Relaxed crystal structures

Mg6Rh (Cmcm), relaxed in r2SCAN:
{"group": "Cmcm", "cell": {"a": 8.399, "b": 7.4, "c": 9.091}, "sites": [["Mg", "8e", 0.173, 0, 0], ["Mg", "8f", 0, 0.3326, 0.0855], ["Mg", "8g", 0.184, 0.7123, 0.25], ["Rh", "4c", 0, 0.0316, 0.25]]}

Mg8Rh5 (Fd-3m), relaxed in r2SCAN:
{"group": "Fd-3m", "origin": 2, "cell": {"a": 11.995}, "sites": [["Mg", "48f", 0.3338, 0.125, 0.125], ["Mg", "16d", 0.5, 0.5, 0.5], ["Rh", "32e", 0.2854, 0.2854, 0.2854], ["Rh", "8a", 0.125, 0.125, 0.125]]}

Ca3Mg8Rh4 (Fm-3m), relaxed in r2SCAN:
{"group": "Fm-3m", "cell": {"a": 13.353}, "sites": [["Ca", "24e", 0.2064, 0, 0], ["Mg", "32f", 0.1678, 0.1678, 0.1678], ["Mg", "32f", 0.3824, 0.3824, 0.3824], ["Rh", "24d", 0, 0.25, 0.25], ["Rh", "4b", 0.5, 0.5, 0.5], ["Rh", "4a", 0, 0, 0]]}

Sr3Mg8Rh4 (Fm-3m), relaxed in r2SCAN:
{"group": "Fm-3m", "cell": {"a": 13.66}, "sites": [["Sr", "24e", 0.2086, 0, 0], ["Mg", "32f", 0.1713, 0.1713, 0.1713], ["Mg", "32f", 0.3826, 0.3826, 0.3826], ["Rh", "24d", 0, 0.25, 0.25], ["Rh", "4b", 0.5, 0.5, 0.5], ["Rh", "4a", 0, 0, 0]]}

NaCa2Mg8Rh4 (I4/mmm), relaxed in r2SCAN:
{"group": "I4/mmm", "cell": {"a": 9.348, "c": 13.359}, "sites": [["Na", "4e", 0, 0, 0.2096], ["Ca", "8h", 0.2066, 0.2066, 0], ["Mg", "16n", 0, 0.3276, 0.1677], ["Mg", "16n", 0, 0.2339, 0.38], ["Rh", "8f", 0.25, 0.25, 0.25], ["Rh", "4c", 0, 0.5, 0], ["Rh", "2b", 0, 0, 0.5], ["Rh", "2a", 0, 0, 0]]}

Ca2Mg9Rh4 (I4/mmm), relaxed in r2SCAN:
{"group": "I4/mmm", "cell": {"a": 9.302, "c": 13.273}, "sites": [["Mg", "4e", 0, 0, 0.2024], ["Ca", "8h", 0.2065, 0.2065, 0], ["Mg", "16n", 0, 0.3286, 0.1671], ["Mg", "16n", 0, 0.2325, 0.3786], ["Rh", "8f", 0.25, 0.25, 0.25], ["Rh", "4c", 0, 0.5, 0], ["Rh", "2b", 0, 0, 0.5], ["Rh", "2a", 0, 0, 0]]}

Ca3Mg8RuRh3 (I4/mmm), relaxed in r2SCAN:
{"group": "I4/mmm", "cell": {"a": 9.435, "c": 13.36}, "sites": [["Ca", "4e", 0, 0, 0.2071], ["Ca", "8h", 0.2064, 0.2064, 0], ["Mg", "16n", 0, 0.3348, 0.167], ["Mg", "16n", 0, 0.2368, 0.3829], ["Rh", "8f", 0.25, 0.25, 0.25], ["Ru", "4c", 0, 0.5, 0], ["Rh", "2b", 0, 0, 0.5], ["Rh", "2a", 0, 0, 0]]}

NaCa11Mg32Rh16 (P4mm), relaxed in r2SCAN:
{"group": "P4mm", "cell": {"a": 9.419, "c": 13.352}, "sites": [["Na", "1a", 0, 0, 0.2126], ["Ca", "1a", 0, 0, 0.7963], ["Ca", "1b", 0.5, 0.5, 0.707], ["Ca", "1b", 0.5, 0.5, 0.2936], ["Ca", "4d", 0.2059, 0.2059, -0.002], ["Ca", "4d", 0.2932, 0.2932, 0.4983], ["Mg", "4e", 0.3263, 0, 0.1671], ["Mg", "4e", 0.3364, 0, 0.8316], ["Mg", "4e", 0.2324, 0, 0.3804], ["Mg", "4e", 0.2353, 0, 0.6174], ["Mg", "4f", 0.1654, 0.5, 0.6665], ["Mg", "4f", 0.1632, 0.5, 0.3311], ["Mg", "4f", 0.2648, 0.5, 0.8822], ["Mg", "4f", 0.2633, 0.5, 0.1177], ["Rh", "4d", 0.2536, 0.2536, 0.2506], ["Rh", "4d", 0.2504, 0.2504, 0.7499], ["Rh", "2c", 0.5, 0, 0.0009], ["Rh", "2c", 0.5, 0, 0.4993], ["Rh", "1a", 0, 0, 0.5006], ["Rh", "1b", 0.5, 0.5, 0], ["Rh", "1b", 0.5, 0.5, 0.5019], ["Rh", "1a", 0, 0, 1.005]]}
